Relaxed structures: AgIn with Pb on 2 of 10 In sites

The cell and atoms relaxed within their starting symmetry. The learned potential PET-MAD chose the sites of any additives.

The crystal (Ag10In8Pb2), relaxed in r2SCAN:
{"group": "P-1", "cell": {"a": 7.943, "b": 8.121, "c": 8.125, "alpha": 119.55, "beta": 91.92, "gamma": 103.52}, "sites": [["Ag", "2i", 0.0016, 0.8076, 0.0849], ["Ag", "2i", 0.1026, 0.2363, 0.2977], ["Ag", "2i", 0.2099, 0.6609, 0.5635], ["Ag", "2i", 0.3354, 0.2561, 0.782], ["Ag", "2i", 0.4163, 0.6852, 0.9013], ["In", "1b", 0, 0, 0.5], ["In", "1h", 0.5, 0.5, 0.5], ["In", "2i", 0.0628, 0.4485, 0.7472], ["In", "2i", 0.258, 0.9986, 0.9402], ["In", "2i", 0.3058, 0.5356, 0.1767], ["Pb", "2i", 0.3884, 0.026, 0.3349]]}
